Relaxed crystal structures

Fe3SeS2 (P-62m), relaxed in r2SCAN:
{"group": "P-62m", "cell": {"a": 6.049, "c": 6.016}, "sites": [["Fe", "6i", 0.2741, 0, 0.258], ["S", "1a", 0, 0, 0], ["Se", "2c", "1/3", "2/3", 0], ["S", "3g", 0.6647, 0, 0.5]]}

Fe3NS2 (Cmc21), relaxed in r2SCAN:
{"group": "Cmc2_1", "cell": {"a": 10.549, "b": 6.177, "c": 5.819}, "sites": [["Fe", "8b", 0.1431, 0.312, 0.41], ["Fe", "4a", 0, 0.115, 0.8396], ["N", "4a", 0, 0.1544, 0.5111], ["S", "8b", 0.1614, 0.331, 1.0127]]}

Fe3N2S (Cmc21), relaxed in r2SCAN:
{"group": "Cmc2_1", "cell": {"a": 10.196, "b": 5.715, "c": 5.396}, "sites": [["Fe", "8b", 0.1878, 0.3505, 0.35], ["Fe", "4a", 0, 0.2414, 0.9341], ["S", "4a", 0, 0.1712, 0.4993], ["N", "8b", 0.1773, 0.3429, 0.9955]]}

Fe3N2S (Cc), relaxed in r2SCAN:
{"group": "Cc", "cell": {"a": 5.791, "b": 9.983, "c": 5.765, "beta": 109.9}, "sites": [["Fe", "4a", 0.4275, 0.0811, 0.1425], ["Fe", "4a", 0.3124, 0.3914, 0.0482], ["Fe", "4a", 0.3263, 0.7703, 0.124], ["S", "4a", -0.0191, 0.0852, -0.0135], ["N", "4a", -0.0278, 0.415, -0.0072], ["N", "4a", -0.0213, 0.7414, -0.0234]]}

Fe3NS2 (P1), relaxed in r2SCAN:
{"group": "P1", "cell": {"a": 6.047, "b": 6.129, "c": 6.189, "alpha": 60.6, "beta": 69.15, "gamma": 76.61}, "sites": [["Fe", "1a", 0, 0, 0], ["Fe", "1a", 0.0368, 0.755, 0.5193], ["Fe", "1a", 0.4086, 0.7214, 0.1374], ["Fe", "1a", 0.4864, 0.4373, 0.6818], ["Fe", "1a", 0.5404, 0.0034, 0.3915], ["Fe", "1a", 0.9454, 0.3366, 0.2785], ["N", "1a", 0.3718, 0.7398, 0.4482], ["N", "1a", 0.8718, 0.0405, 0.3051], ["S", "1a", 0.3658, 0.3761, 0.1189], ["S", "1a", 0.3843, 0.0628, 0.763], ["S", "1a", 0.8498, 0.7086, 0.9709], ["S", "1a", 0.8824, 0.3792, 0.6446]]}

Fe3N2S (Imm2), relaxed in r2SCAN:
{"group": "Imm2", "cell": {"a": 10.137, "b": 3.269, "c": 4.668}, "sites": [["Fe", "4c", 0.8126, 0, 0.695], ["Fe", "2b", 0, 0.5, 0.3287], ["S", "2a", 0, 0, 0.9787], ["N", "4c", 0.3232, 0, -0.0238]]}

Fe3NS2 (Imm2), relaxed in r2SCAN:
{"group": "Imm2", "cell": {"a": 10.658, "b": 3.492, "c": 5.023}, "sites": [["Fe", "4c", 0.8559, 0, 0.802], ["Fe", "2b", 0, 0.5, 0.1845], ["N", "2a", 0, 0, 0.0177], ["S", "4c", 0.3378, 0, 0.0094]]}

Fe3NS2 (I-4m2), relaxed in r2SCAN:
{"group": "I-4m2", "cell": {"a": 3.496, "c": 15.174}, "sites": [["Fe", "4f", 0, 0.5, 0.0513], ["Fe", "2d", 0, 0.5, 0.75], ["N", "2a", 0, 0, 0], ["S", "4e", 0, 0, 0.3429]]}

Fe3NS2 (C2), relaxed in r2SCAN:
{"group": "C2", "cell": {"a": 11.134, "b": 4.951, "c": 7.057, "beta": 107.14}, "sites": [["Fe", "2a", 0, 0.915, 0], ["Fe", "4c", 0.2977, 0.0151, 0.1133], ["Fe", "4c", 0.1617, 0.5255, 0.2868], ["Fe", "2b", 0, 0.0031, 0.5], ["N", "4c", 0.1651, 0.7562, 0.0753], ["S", "4c", -0.0129, 0.2565, 0.2298], ["S", "4c", 0.8267, 0.7414, 0.4136]]}

Fe3Co2Ni (P4/mmm), relaxed in r2SCAN:
{"group": "P4/mmm", "cell": {"a": 2.863, "c": 8.375}, "sites": [["Fe", "1a", 0, 0, 0], ["Fe", "2g", 0, 0, 0.3329], ["Ni", "1d", 0.5, 0.5, 0.5], ["Co", "2h", 0.5, 0.5, 0.1688]]}

Fe3Se2S (Pmmn), relaxed in r2SCAN:
{"group": "Pmmn", "origin": 2, "cell": {"a": 11.704, "b": 3.903, "c": 5.637}, "sites": [["Fe", "2b", 0.25, 0.75, 0.001], ["Fe", "4f", 0.4158, 0.25, 0.0003], ["S", "2a", 0.25, 0.25, 0.2179], ["Se", "4f", 0.5827, 0.25, 0.2559]]}

Fe3Ni2N (C2/m), relaxed in r2SCAN:
{"group": "I2/m", "cell": {"a": 5.95, "b": 3.756, "c": 5.673, "beta": 92.04}, "sites": [["Fe", "2b", 0, 0.5, 0], ["Fe", "4i", 0.3023, 0, 0.8975], ["Ni", "4i", 0.1064, 0, 0.3197], ["N", "2a", 0, 0, 0]]}
